Relaxed structures: MoO3 on BiTeI

In the stack, the two sheets are strained by up to about 3% to share a cell.

The stack (Bi13I13Mo30O90Te13), relaxed in r2SCAN+rVV10:
159
Lattice="11.5656 0 0 -3.9919 18.4366 0 0 0 27.2336" pbc="T T F"
Te 9.093 0.463 7
Te 1.67 1.881 7
Te 5.809 3.301 7
Te 9.95 4.716 6.998
Te 2.528 6.137 6.999
Te 6.667 7.556 6.999
Te -0.755 8.973 6.999
Te 3.387 10.394 6.999
Te 7.528 11.811 7
Te 0.104 13.229 7.001
Te 4.246 14.649 7.001
Te -3.179 16.064 7.001
Te 0.961 17.484 7.001
Bi 0.001 0.002 8.719
Bi 4.143 1.418 8.717
Bi 8.285 2.838 8.719
Bi 0.86 4.257 8.713
Bi 5 5.673 8.717
Bi 9.141 7.094 8.714
Bi 1.717 8.511 8.714
Bi 5.855 9.927 8.718
Bi -1.567 11.348 8.715
Bi 2.573 12.763 8.72
Bi 6.714 14.183 8.72
Bi -0.709 15.6 8.719
Bi 3.433 17.018 8.721
I 6.61 0.954 10.8
I 10.745 2.366 10.781
I 3.322 3.798 10.78
I 7.469 5.202 10.788
I 0.045 6.626 10.757
I 4.19 8.051 10.787
I 8.336 9.452 10.777
I 0.914 10.887 10.776
I 5.05 12.297 10.799
I -2.371 13.714 10.787
I 1.764 15.138 10.799
I 5.904 16.551 10.8
I -1.526 17.973 10.791
O 7.867 2.936 13.947
O 3.955 10.311 13.947
O 0.072 13.993 13.948
O 3.928 13.999 13.948
O -3.809 17.685 13.947
O 3.901 17.683 13.947
O 0.166 2.943 13.958
O 4.019 2.927 13.958
O 0.133 6.62 13.967
O 3.981 6.611 13.952
O 7.84 6.63 13.952
O 0.094 10.304 13.957
O 7.808 10.322 13.957
O 7.777 13.998 13.952
O 0.054 17.682 13.951
Mo 0.032 2.934 15.626
Mo 3.888 2.934 15.626
Mo 7.743 2.934 15.617
Mo 0.003 6.622 15.635
Mo 3.86 6.622 15.622
Mo 7.714 6.622 15.621
Mo -0.025 10.31 15.626
Mo 3.832 10.31 15.617
Mo 7.686 10.31 15.626
Mo -0.05 13.997 15.617
Mo 3.805 13.997 15.617
Mo 7.659 13.997 15.621
Mo -0.076 17.684 15.62
Mo 3.778 17.683 15.616
Mo 7.634 17.683 15.616
O 2.137 2.934 15.864
O 5.994 2.934 15.863
O 9.847 2.934 15.861
O 2.111 6.623 15.866
O 5.965 6.623 15.863
O 9.818 6.623 15.867
O -1.774 10.309 15.867
O 2.082 10.309 15.862
O 5.935 10.309 15.865
O -1.8 13.997 15.861
O 2.054 13.997 15.861
O 5.909 13.997 15.864
O -1.827 17.684 15.859
O 2.029 17.683 15.862
O 5.884 17.683 15.86
O 0.298 1.091 16.157
O 4.154 1.091 16.16
O 8.009 1.092 16.155
O 0.272 4.778 16.162
O 4.127 4.78 16.158
O 7.982 4.779 16.155
O 0.244 8.468 16.162
O 4.099 8.468 16.156
O 7.954 8.467 16.159
O 0.216 12.155 16.157
O 4.071 12.154 16.156
O 7.927 12.155 16.159
O 0.189 15.841 16.156
O 4.045 15.842 16.155
O 7.9 15.842 16.156
O 0.288 2.934 18.026
O 4.144 2.935 18.025
O 7.999 2.934 18.026
O 0.263 6.621 18.027
O 4.118 6.622 18.026
O 7.973 6.621 18.026
O 0.233 10.31 18.027
O 4.088 10.309 18.027
O 7.944 10.309 18.027
O 0.206 13.997 18.026
O 4.062 13.997 18.026
O 7.917 13.998 18.026
O -3.676 17.684 18.026
O 0.179 17.684 18.026
O 4.034 17.684 18.026
O 2.311 1.092 18.322
O 6.166 1.091 18.321
O 10.022 1.092 18.321
O 2.283 4.78 18.321
O 6.139 4.781 18.321
O 9.994 4.781 18.321
O -1.598 8.465 18.32
O 2.257 8.465 18.32
O 6.112 8.465 18.32
O -1.627 12.154 18.32
O 2.228 12.154 18.321
O 6.084 12.154 18.32
O -1.653 15.843 18.32
O 2.202 15.843 18.32
O 6.057 15.843 18.32
Mo 0.565 1.092 18.565
Mo 4.42 1.092 18.565
Mo 8.275 1.093 18.565
Mo 0.538 4.779 18.566
Mo 4.393 4.781 18.565
Mo 8.248 4.779 18.565
Mo 0.511 8.469 18.565
Mo 4.366 8.468 18.564
Mo 8.221 8.467 18.564
Mo 0.482 12.156 18.565
Mo 4.337 12.155 18.564
Mo 8.192 12.156 18.565
Mo -3.4 15.843 18.565
Mo 0.456 15.842 18.565
Mo 4.311 15.843 18.564
O 0.437 1.093 20.231
O 4.293 1.093 20.231
O 8.148 1.093 20.23
O 0.411 4.778 20.232
O 4.267 4.778 20.231
O 8.122 4.778 20.231
O 0.383 8.468 20.231
O 4.238 8.468 20.23
O 8.094 8.468 20.23
O 0.354 12.157 20.231
O 4.209 12.157 20.23
O 8.065 12.156 20.231
O 0.329 15.841 20.231
O 4.184 15.841 20.23
O 8.039 15.841 20.231
